Relaxed structures from a DFT study of an N vacancy near the interface of SiO2 on Si3N4

They can include metastable forms and reference structures, such as a clean host or a free molecule. Learned potentials proposed many of the starting structures, and made any amorphous part.

A periodic cell (H11N80O75Si97, charge +3), relaxed in r2SCAN:
263
Lattice="11.3 0 0 0 11.3 0 0.0291 0.0511 25.4063" pbc="T T T"
O 6.306 10.113 0.114
Si 6.905 8.606 0.216
N 1.82 6.441 0.308
Si 3.228 9.704 0.271
O 10.56 10.566 0.292
O 8.982 5.896 0.377
N 10.741 7.844 0.405
Si 9.655 2.22 0.63
O 5.014 5.915 0.797
N 4.202 8.338 0.786
O 11.098 2.92 0.916
N 1.7 9.232 0.858
Si 1.172 1.995 1.024
Si 6.131 4.772 1.054
N 3.788 11.115 1.083
N 8.32 3.054 1.244
Si 3.496 3.8 1.299
Si 5.523 10.891 1.25
Si 10.034 6.597 1.375
N 6.275 1.01 1.602
O 2.57 2.515 1.666
N 5.104 3.487 1.718
N 9.285 0.833 1.804
N 6.653 7.955 1.826
Si 10.65 11.098 1.845
Si 1.554 6.105 1.923
Si 7.794 1.556 2.031
N 11.225 5.492 1.978
N 0.691 0.866 2.202
N 2.742 4.941 2.317
Si 5.038 8.375 2.338
N 7.125 5.243 2.414
Si 1.323 9.161 2.549
Si 5.538 2.134 2.71
Si 8.053 3.848 2.74
N 11.002 9.747 2.837
N 5.199 10.021 2.769
Si 7.425 6.879 2.902
N 9.17 7.063 2.907
H 10.286 9.032 2.91
Si 3.76 11.007 2.876
N 1.502 7.515 3.048
N 7.108 2.51 3.386
Si 10.996 4.603 3.42
H 3.694 6.787 3.409
N 2.392 10.158 3.498
N 4.323 1.238 3.626
N 0.886 3.415 3.731
N 9.49 3.854 3.704
N 4.437 7.427 3.657
Si 0.714 1.684 3.799
Si 2.4 4.221 3.823
H 9.692 1.632 3.893
N 10.465 1.297 4.442
Si 9.706 6.72 4.534
N 11.19 5.969 4.638
N 6.87 7.217 4.584
N 2.443 5.647 4.716
Si 1.371 6.897 4.686
N 1.954 1.123 4.888
N 3.436 3.494 4.984
Si 3.527 1.832 5.089
Si 5.25 7.107 5.127
Si 1.886 10.698 5.071
H 7.419 2.377 5.184
N 8.555 5.509 5.257
Si 9.058 3.89 5.404
N 0.319 10.398 5.659
Si 10.268 0.296 5.751
N 9.28 7.777 5.842
N 8.06 2.634 5.95
Si 3.3 4.945 5.951
N 4.871 5.613 6.019
Si 7.83 6.819 5.969
N 1.85 7.688 6.178
N 3.069 10.127 6.221
H 10.914 4.883 6.312
N 8.911 10.671 6.269
H 5.546 10.608 6.438
N 5.069 8.208 6.506
N 10.208 4.217 6.626
N 4.179 1.504 6.672
Si 3.346 8.505 6.747
Si 9.31 9.082 6.894
Si 4.275 11.108 6.963
N 10.713 0.856 7.285
N 2.257 5.153 7.356
Si 5.801 5.222 7.43
N 7.011 6.516 7.411
Si 0.36 10.646 7.356
Si 7.448 2.448 7.544
N 6.056 3.502 7.632
Si 1.813 6.788 7.708
N 7.701 9.131 7.73
Si 7.965 10.869 7.745
Si 6.346 8.102 7.838
N 6.78 0.831 7.929
N 10.762 9.302 7.951
N 1.615 0.24 8.127
Si 4.655 2.521 8.079
N 0.535 3.179 8.287
Si 10.201 3.81 8.283
N 3.175 7.671 8.283
Si 0.488 1.496 8.399
N 8.895 2.71 8.52
Si 1.952 4.07 8.636
N 4.19 10.831 8.689
N 4.888 5.494 8.824
N 3.239 3.065 8.87
N 0.593 6.967 8.929
N 8.83 11.14 9.213
Si 5.628 0.344 9.251
Si 0.251 8.623 9.298
Si 4.299 6.975 9.404
N 5.62 8.103 9.416
Si 2.579 11.003 9.413
Si 9.351 1.45 9.614
H 5.243 4.938 9.595
N 10.2 4.904 9.59
N 5.08 1.845 9.706
N 1.715 9.568 9.844
N 11.052 1.276 9.963
H 9.331 4.97 10.104
N 1.703 4.828 10.167
Si 0.257 5.769 10.206
N 6.375 10.596 10.344
Si 3.562 2.303 10.429
N 2.391 1.007 10.67
Si 7.97 11.145 10.7
Si 5.725 9.052 10.846
N 10.929 8.732 10.891
N 8.376 1.548 10.998
N 3.882 6.481 11
H 8.822 7.099 11.063
Si 0.622 0.889 11.385
Si 2.942 5.025 11.354
Si 1.207 9.253 11.451
N 3.686 3.482 11.717
N 11.226 6.323 11.828
Si 10.004 7.593 11.79
O 6.824 8.738 12.038
Si 3.907 7.742 12.196
N 2.156 8.099 12.348
N 0.949 10.706 12.28
N 8.563 10.736 12.273
Si 9.037 1.144 12.503
N 10.727 1.589 12.596
O 2.274 5.45 12.779
O 5.554 4.841 12.929
Si 1.238 6.684 12.909
Si 7.289 9.939 13.06
N 5.958 11.132 13.132
Si 4.524 3.604 13.285
N 9.631 8.237 13.326
H 10.168 9.079 13.508
O 3.14 11.282 13.633
O 8.056 1.646 13.717
O 5.445 2.335 13.685
N 4.763 7.262 13.704
Si 6.047 6.053 13.896
O 7.528 6.773 13.884
Si 4.553 10.658 13.899
Si 1.563 10.771 13.857
Si 6.533 1.23 14.046
O 1.217 3 14.125
Si 0.037 1.909 14.154
O 0.855 6.934 14.466
Si 8.455 7.971 14.54
O 3.571 3.777 14.617
O 0.704 0.516 14.678
O 1.575 9.425 14.683
N 7.517 9.44 14.69
O 10.223 2.298 15.229
N 4.806 9.675 15.197
O 6.159 5.243 15.299
Si 4.528 7.968 15.28
Si 2.222 3.259 15.398
O 6.408 0.556 15.539
Si 1.54 8.016 15.473
O 3.064 7.591 15.798
Si 6.399 10.209 15.807
O 9.163 7.829 15.973
O 2.435 1.816 16.169
O 5.665 7.466 16.333
O 1.461 4.293 16.428
Si 6.347 6.011 16.713
Si 10.211 2.036 16.831
O 10.528 5.822 16.804
O 0.83 8.242 16.883
O 8.736 1.52 17.178
Si 9.334 6.819 17.235
O 0.09 1.035 17.266
O 7.851 6.134 17.286
Si 1.692 0.912 17.362
Si 0.182 4.664 17.414
O 6.335 9.987 17.391
O 1.954 10.588 17.46
O 10.492 3.41 17.599
O 5.491 5.168 17.741
Si 1.214 9.271 18.105
O 4.726 2.803 18.318
Si 7.995 1.826 18.582
O 7.318 3.299 18.563
O 4.394 0.166 18.733
O 2.297 1.614 18.687
Si 5.828 3.929 18.717
O 9.681 7.521 18.66
O 11.082 9.728 18.71
Si 5.872 10.816 18.735
O 6.826 0.781 18.828
O 0.614 5.113 18.888
Si 3.863 1.668 19.093
O 2.097 8.416 19.185
Si 9.985 8.864 19.542
O 9.092 1.526 19.721
O 8.561 9.584 19.789
O 6.034 9.883 20.045
O 5.745 4.615 20.169
O 3.853 6.565 20.18
Si 0.759 4.977 20.494
Si 2.523 7.471 20.459
O 3.967 2.136 20.632
O 1.856 3.807 20.711
O 1.336 6.445 20.926
Si 7.409 9.857 20.913
O 10.642 8.761 21.034
Si 4.847 5.615 21.065
Si 9.005 1.01 21.255
O 10.678 4.554 21.296
Si 3.16 3.245 21.484
O 7.719 11.335 21.543
O 10.285 0.087 21.604
O 2.916 8.457 21.698
O 8.969 2.425 22.048
O 3.997 4.555 21.962
O 5.808 6.541 21.959
O 7.327 8.708 22.053
Si 10.87 9.973 22.115
O 1.146 10.273 22.367
Si 10.072 3.549 22.455
O 2.697 2.432 22.782
Si 6.843 7.378 22.855
Si 2.214 9.204 22.929
O 11.302 2.645 22.975
O 8.114 6.45 23.267
O 10.145 9.451 23.468
Si 1.432 2.893 23.637
O 9.388 4.308 23.732
O 1.47 4.576 23.727
O 1.302 8.134 23.76
O 3.704 6.518 23.977
O 3.249 9.815 24.041
Si 8.35 5.333 24.424
N 6.149 7.746 24.393
Si 2.566 5.466 24.534
H 9.565 1.756 24.679
O 1.531 1.843 24.881
O 6.931 4.735 25.005
Si 9.99 9.254 25.049
Si 4.727 7.131 25.102
O 3.392 4.215 25.163
Si 1.095 7.955 25.34
O 8.477 8.894 25.378

A periodic cell (H11N80O75Si97, charge -2, net moment 1 μB), relaxed in r2SCAN:
263
Lattice="11.3 0 0 0 11.3 0 0.0291 0.0511 25.4063" pbc="T T T"
O 6.328 10.134 0.115
Si 6.9 8.614 0.221
N 1.82 6.459 0.32
Si 3.244 9.721 0.287
O 10.528 10.582 0.301
O 9.004 5.917 0.357
N 10.747 7.853 0.401
Si 9.655 2.244 0.671
O 5.021 5.913 0.776
N 4.213 8.356 0.791
N 1.7 9.261 0.845
O 11.115 2.933 0.895
Si 1.181 2 1.036
Si 6.151 4.789 1.078
N 3.807 11.139 1.061
N 8.338 3.098 1.283
Si 3.504 3.817 1.305
Si 5.539 10.908 1.263
Si 10.036 6.612 1.397
N 6.299 1.036 1.594
O 2.588 2.522 1.64
N 5.114 3.504 1.708
N 9.284 0.857 1.802
N 6.661 7.957 1.802
Si 1.548 6.122 1.944
Si 10.644 11.12 1.869
N 11.226 5.493 1.973
Si 7.804 1.595 2.065
N 0.699 0.873 2.193
N 2.738 4.95 2.306
N 7.14 5.275 2.415
Si 5.061 8.405 2.354
Si 1.333 9.184 2.552
Si 5.546 2.148 2.712
Si 8.07 3.89 2.805
N 11.007 9.757 2.825
N 5.234 10.047 2.774
Si 7.427 6.921 2.936
N 9.183 7.11 2.874
H 10.294 9.046 2.944
Si 3.782 11.014 2.868
N 1.499 7.533 3.043
N 7.102 2.542 3.398
Si 11.008 4.608 3.442
H 3.654 6.866 3.432
N 2.406 10.179 3.479
N 4.334 1.259 3.604
N 4.437 7.463 3.647
N 0.909 3.418 3.708
N 9.526 3.83 3.729
Si 0.734 1.689 3.819
Si 2.413 4.239 3.833
H 9.765 1.901 4.108
N 10.49 1.277 4.428
Si 9.697 6.715 4.517
N 6.854 7.366 4.547
N 11.196 5.985 4.612
N 2.452 5.669 4.699
Si 1.376 6.917 4.711
N 1.994 1.138 4.864
N 3.461 3.523 4.965
Si 3.554 1.862 5.09
N 8.48 5.544 5.077
Si 5.266 7.19 5.134
Si 1.917 10.713 5.084
H 7.465 2.431 5.225
Si 9.069 4.016 5.471
N 0.351 10.431 5.65
Si 10.306 0.332 5.792
N 9.303 7.776 5.81
Si 7.823 6.835 5.891
N 8.126 2.687 5.964
Si 3.323 4.989 5.954
N 4.89 5.654 5.993
N 1.874 7.707 6.178
N 3.11 10.138 6.188
H 5.596 10.693 6.26
N 8.952 10.683 6.252
H 10.853 5.024 6.443
N 5.095 8.276 6.491
N 4.225 1.531 6.636
N 10.18 4.31 6.692
Si 3.389 8.522 6.776
Si 9.342 9.086 6.868
Si 4.35 11.121 6.892
N 10.754 0.865 7.324
N 2.274 5.171 7.338
N 7.036 6.528 7.345
Si 5.817 5.254 7.417
Si 0.392 10.662 7.367
Si 7.512 2.463 7.563
N 6.109 3.533 7.601
Si 1.842 6.805 7.73
N 7.739 9.137 7.689
Si 8.02 10.876 7.748
Si 6.371 8.117 7.793
N 6.833 0.838 7.877
N 10.798 9.296 7.914
N 1.66 0.237 8.117
Si 4.712 2.549 8.058
N 0.617 3.154 8.291
Si 10.278 3.771 8.29
N 3.199 7.683 8.287
Si 0.536 1.488 8.479
N 8.951 2.684 8.541
Si 1.992 4.072 8.633
N 4.269 10.806 8.589
N 3.314 3.106 8.843
N 4.91 5.524 8.82
N 0.588 6.986 8.911
Si 5.674 0.339 9.199
N 8.874 11.118 9.217
Si 0.273 8.648 9.296
Si 4.328 7.011 9.446
N 5.683 8.086 9.351
Si 2.655 10.988 9.391
N 5.166 1.862 9.641
H 5.239 4.934 9.577
N 10.259 4.865 9.602
Si 9.396 1.424 9.664
N 1.715 9.589 9.838
N 11.081 1.284 10.031
N 1.764 4.896 10.131
H 9.399 4.907 10.13
Si 0.287 5.778 10.189
N 6.395 10.576 10.279
Si 3.635 2.288 10.389
N 2.609 0.934 10.585
Si 7.969 11.111 10.681
Si 5.699 9.035 10.785
N 10.896 8.778 10.864
N 8.323 1.515 10.98
H 8.821 7.111 11.023
N 3.912 6.595 11.054
Si 2.998 5.122 11.332
Si 0.66 1.105 11.538
Si 1.164 9.342 11.454
N 3.703 3.523 11.658
N 11.209 6.336 11.796
Si 10.001 7.611 11.75
O 6.817 8.687 11.978
N 2.08 8.133 12.3
Si 3.943 8.078 12.296
N 8.468 10.711 12.283
N 0.934 10.785 12.297
Si 8.859 1.127 12.546
N 10.482 1.591 12.704
O 2.256 5.467 12.747
Si 1.241 6.722 12.847
O 5.573 4.751 12.99
Si 7.17 9.905 13.025
N 5.801 10.968 13.137
Si 4.453 3.569 13.248
N 9.614 8.23 13.306
H 10.08 9.123 13.441
Si 4.308 10.15 13.632
O 7.792 1.603 13.691
O 5.232 2.229 13.656
N 4.803 7.209 13.759
O 3.121 11.282 13.843
Si 6.035 6.012 13.905
O 7.545 6.702 13.882
Si 1.558 10.832 13.875
Si 6.28 1.081 14.002
Si 11.21 1.911 14.164
O 1.044 3.07 14.198
O 0.824 6.918 14.425
Si 8.409 7.967 14.491
O 3.479 3.794 14.59
O 0.65 0.562 14.714
N 7.442 9.394 14.667
O 1.408 9.456 14.701
O 10.138 2.3 15.309
O 6.194 5.222 15.338
Si 4.508 7.936 15.302
N 4.723 9.615 15.264
Si 2.141 3.286 15.369
Si 1.499 8.022 15.406
O 6.3 0.521 15.549
Si 6.255 10.181 15.746
O 3.004 7.564 15.764
O 9.107 7.797 15.954
O 2.374 1.871 16.199
O 1.432 4.318 16.472
O 5.562 7.405 16.459
Si 6.308 5.994 16.738
O 10.452 5.787 16.83
Si 10.19 2.015 16.878
O 0.813 8.202 16.87
Si 9.273 6.818 17.219
Si 1.669 0.903 17.331
O 0.062 1.013 17.336
O 8.727 1.47 17.251
Si 0.141 4.656 17.419
O 7.8 6.138 17.372
O 6.362 9.98 17.377
O 1.941 10.577 17.448
O 10.485 3.381 17.677
O 5.478 5.101 17.765
Si 1.21 9.244 18.051
O 4.737 2.745 18.355
Si 7.979 1.783 18.629
O 7.32 3.263 18.633
O 2.293 1.556 18.692
Si 5.825 3.885 18.736
O 9.656 7.529 18.653
O 11.096 9.713 18.71
Si 5.881 10.769 18.7
O 4.395 0.113 18.768
O 6.808 0.752 18.912
O 0.571 5.141 18.898
Si 3.851 1.61 19.096
O 2.085 8.404 19.178
Si 9.99 8.86 19.524
O 9.081 1.506 19.774
O 8.585 9.609 19.801
O 6.045 9.844 20.035
O 5.734 4.585 20.191
O 3.844 6.554 20.176
Si 2.513 7.468 20.445
Si 0.737 4.978 20.488
O 3.929 2.106 20.64
O 1.83 3.799 20.699
O 1.335 6.436 20.937
Si 7.41 9.84 20.907
O 10.64 8.751 21.029
Si 4.836 5.603 21.061
Si 9.001 0.985 21.296
O 10.662 4.548 21.302
Si 3.134 3.235 21.472
O 10.291 0.074 21.635
O 7.718 11.304 21.585
O 2.917 8.444 21.693
O 3.97 4.548 21.949
O 5.795 6.531 21.957
O 7.335 8.679 22.035
O 8.969 2.403 22.092
Si 10.881 9.951 22.12
O 1.16 10.254 22.352
Si 10.068 3.544 22.472
O 2.682 2.443 22.785
Si 6.831 7.37 22.864
Si 2.226 9.188 22.939
O 11.313 2.658 22.977
O 8.101 6.432 23.252
O 10.172 9.441 23.477
Si 1.434 2.913 23.662
O 9.387 4.319 23.727
O 1.469 4.596 23.734
O 1.31 8.127 23.763
O 3.702 6.531 23.984
O 3.259 9.81 24.037
Si 8.352 5.342 24.438
N 6.137 7.765 24.378
Si 2.563 5.488 24.558
H 9.545 1.809 24.708
O 1.534 1.847 24.881
O 6.938 4.74 25.008
Si 4.726 7.154 25.119
Si 9.992 9.259 25.067
O 3.387 4.223 25.158
O 8.468 8.878 25.313
Si 1.103 7.979 25.357

A periodic cell (H11N80O75Si97, net moment 1 μB), relaxed in r2SCAN:
263
Lattice="11.3 0 0 0 11.3 0 0.0291 0.0511 25.4063" pbc="T T T"
O 6.309 10.138 0.117
Si 6.883 8.618 0.212
N 1.805 6.461 0.32
Si 3.225 9.727 0.286
O 10.518 10.582 0.312
O 9.004 5.897 0.352
N 10.732 7.858 0.408
Si 9.639 2.241 0.671
O 5.004 5.914 0.771
N 4.196 8.357 0.782
O 11.094 2.934 0.916
N 1.686 9.262 0.856
Si 1.165 2.005 1.04
Si 6.135 4.789 1.067
N 3.788 11.139 1.077
N 8.315 3.088 1.28
Si 3.491 3.82 1.307
Si 5.522 10.903 1.27
Si 10.022 6.611 1.387
N 6.281 1.028 1.614
O 2.567 2.531 1.658
N 5.099 3.503 1.714
N 9.274 0.858 1.815
N 6.643 7.957 1.794
Si 1.536 6.124 1.941
Si 10.633 11.119 1.874
N 11.215 5.499 1.98
Si 7.789 1.588 2.07
N 0.691 0.874 2.204
N 2.732 4.96 2.318
Si 5.042 8.398 2.336
N 7.123 5.274 2.411
Si 1.317 9.185 2.556
Si 5.532 2.149 2.719
Si 8.05 3.886 2.791
N 10.995 9.762 2.844
N 5.214 10.033 2.784
Si 7.41 6.919 2.917
N 9.165 7.109 2.873
H 10.282 9.043 2.925
Si 3.77 11.006 2.876
N 1.488 7.535 3.051
N 7.09 2.542 3.408
Si 10.992 4.613 3.437
H 3.653 6.817 3.378
N 2.393 10.174 3.503
N 4.322 1.253 3.629
N 4.412 7.434 3.621
N 0.893 3.427 3.722
N 9.507 3.836 3.726
Si 0.724 1.698 3.811
Si 2.398 4.239 3.832
H 9.744 1.884 4.063
N 10.477 1.295 4.425
Si 9.678 6.728 4.512
N 6.827 7.354 4.541
N 11.177 5.997 4.622
N 2.428 5.663 4.719
Si 1.359 6.917 4.702
N 1.97 1.144 4.889
N 3.447 3.519 4.976
Si 3.538 1.858 5.1
N 8.474 5.551 5.093
Si 5.236 7.165 5.097
Si 1.896 10.72 5.083
H 7.419 2.469 5.222
Si 9.054 4.018 5.452
N 0.33 10.428 5.665
Si 10.296 0.34 5.767
N 9.265 7.796 5.814
Si 7.795 6.832 5.879
N 8.07 2.727 5.975
Si 3.31 4.977 5.952
N 4.867 5.653 6.019
N 1.863 7.704 6.189
N 3.069 10.161 6.234
N 8.93 10.715 6.245
H 10.89 4.981 6.359
N 5.048 8.277 6.444
H 5.544 10.67 6.458
N 4.18 1.543 6.687
N 10.203 4.295 6.651
Si 3.354 8.533 6.758
Si 9.301 9.11 6.855
Si 4.267 11.144 6.986
N 10.755 0.895 7.297
N 6.999 6.559 7.344
N 2.294 5.18 7.366
Si 0.364 10.669 7.371
Si 5.777 5.286 7.45
Si 7.473 2.514 7.569
N 6.063 3.562 7.679
Si 1.851 6.811 7.732
Si 6.31 8.149 7.692
N 7.681 9.192 7.682
Si 7.986 10.933 7.716
N 6.796 0.894 7.921
N 10.76 9.313 7.935
Si 4.688 2.544 8.106
N 1.632 0.23 8.16
N 0.609 3.19 8.311
Si 10.271 3.823 8.256
N 3.192 7.719 8.304
Si 0.539 1.524 8.419
N 8.934 2.752 8.532
Si 1.991 4.095 8.648
N 4.202 10.852 8.708
N 3.28 3.092 8.892
N 4.894 5.579 8.886
N 0.595 6.981 8.921
N 8.907 11.192 9.15
Si 5.659 0.349 9.258
N 5.66 8.171 9.302
Si 0.23 8.626 9.29
Si 4.328 7.091 9.461
Si 2.588 10.992 9.454
Si 9.406 1.488 9.599
N 10.249 4.899 9.593
H 5.276 5.011 9.636
N 5.101 1.845 9.737
N 1.685 9.57 9.891
N 11.087 1.3 9.984
H 9.44 4.811 10.191
N 1.781 4.925 10.159
Si 0.281 5.781 10.2
N 6.504 10.617 10.272
Si 3.572 2.32 10.44
Si 6.754 8.909 10.363
Si 8.076 11.165 10.64
N 2.408 1.011 10.704
N 10.874 8.687 10.878
N 8.434 1.545 10.993
N 3.935 6.682 11.104
H 8.783 7.011 11.076
Si 0.611 0.871 11.402
Si 2.996 5.139 11.36
Si 1.132 9.226 11.478
N 3.692 3.55 11.693
N 11.181 6.266 11.838
Si 9.966 7.535 11.777
O 6.701 8.637 11.997
N 8.552 10.679 12.232
N 0.884 10.683 12.297
N 2.013 8.056 12.419
Si 8.99 1.096 12.525
Si 3.808 7.825 12.48
N 10.689 1.55 12.63
O 2.264 5.46 12.785
Si 1.16 6.634 12.939
O 5.606 4.741 12.985
Si 7.221 9.887 12.972
N 5.867 10.967 13.042
Si 4.498 3.555 13.26
N 9.594 8.175 13.32
H 10.087 9.052 13.463
Si 4.43 10.082 13.454
O 5.317 2.212 13.567
O 3.15 11.085 13.613
O 7.907 1.535 13.673
Si 6.356 1.064 13.943
O 7.468 6.727 13.905
N 4.662 7.056 13.862
Si 1.584 10.714 13.854
Si 6.01 5.964 13.966
O 1.173 3.009 14.148
Si 0.036 1.864 14.155
O 0.808 6.842 14.521
Si 8.387 7.954 14.518
O 3.559 3.752 14.616
N 7.464 9.41 14.625
O 0.778 0.518 14.683
O 1.409 9.382 14.719
N 4.749 9.528 15.082
O 10.203 2.231 15.226
Si 2.207 3.256 15.392
O 6.205 5.173 15.378
Si 4.473 7.881 15.375
O 6.288 0.497 15.476
Si 1.464 7.975 15.494
Si 6.238 10.161 15.684
O 2.979 7.574 15.89
O 9.078 7.788 15.972
O 2.409 1.838 16.21
O 1.452 4.305 16.43
O 5.584 7.38 16.463
Si 10.2 1.997 16.823
O 10.476 5.794 16.813
Si 6.325 5.96 16.78
O 0.753 8.204 16.919
O 8.722 1.496 17.172
Si 9.29 6.805 17.239
O 0.069 0.992 17.28
O 6.233 9.949 17.301
Si 1.675 0.882 17.352
Si 0.16 4.65 17.397
O 7.821 6.109 17.385
O 1.939 10.557 17.455
O 10.496 3.374 17.584
O 5.467 5.098 17.796
Si 1.198 9.243 18.102
O 4.707 2.743 18.362
Si 7.972 1.763 18.57
O 7.297 3.237 18.608
O 2.267 1.553 18.708
O 9.678 7.517 18.658
O 11.09 9.725 18.75
Si 5.842 10.751 18.659
O 4.369 0.115 18.76
O 6.811 0.708 18.784
Si 5.809 3.865 18.76
O 0.584 5.099 18.879
Si 3.83 1.608 19.118
O 2.093 8.394 19.187
Si 9.98 8.851 19.546
O 9.07 1.469 19.709
O 8.561 9.581 19.775
O 6.03 9.825 19.982
O 5.732 4.559 20.212
O 3.842 6.537 20.189
Si 0.738 4.96 20.481
Si 2.515 7.453 20.462
O 3.923 2.091 20.657
O 1.836 3.789 20.695
O 1.323 6.424 20.918
Si 7.384 9.832 20.877
O 10.613 8.733 21.049
Si 4.832 5.586 21.08
Si 8.984 0.977 21.248
O 10.657 4.534 21.278
Si 3.127 3.224 21.49
O 7.687 11.31 21.523
O 10.265 0.06 21.604
O 2.904 8.435 21.704
O 8.959 2.4 22.027
O 3.965 4.533 21.968
O 5.795 6.516 21.962
O 7.303 8.685 22.016
Si 10.861 9.952 22.122
O 1.142 10.253 22.339
Si 10.049 3.536 22.447
O 2.658 2.432 22.793
Si 6.822 7.375 22.86
Si 2.208 9.194 22.94
O 11.287 2.653 22.975
O 8.1 6.453 23.257
O 10.153 9.458 23.484
Si 1.406 2.91 23.662
O 9.352 4.307 23.697
O 1.449 4.593 23.732
O 1.29 8.137 23.768
O 3.682 6.528 23.978
O 3.235 9.824 24.04
Si 8.341 5.341 24.425
N 6.121 7.77 24.371
Si 2.544 5.485 24.553
H 9.539 1.801 24.709
O 1.509 1.851 24.889
O 6.926 4.745 25.003
Si 4.709 7.153 25.107
Si 9.975 9.264 25.07
O 3.364 4.223 25.164
O 8.454 8.881 25.322
Si 1.087 7.982 25.359
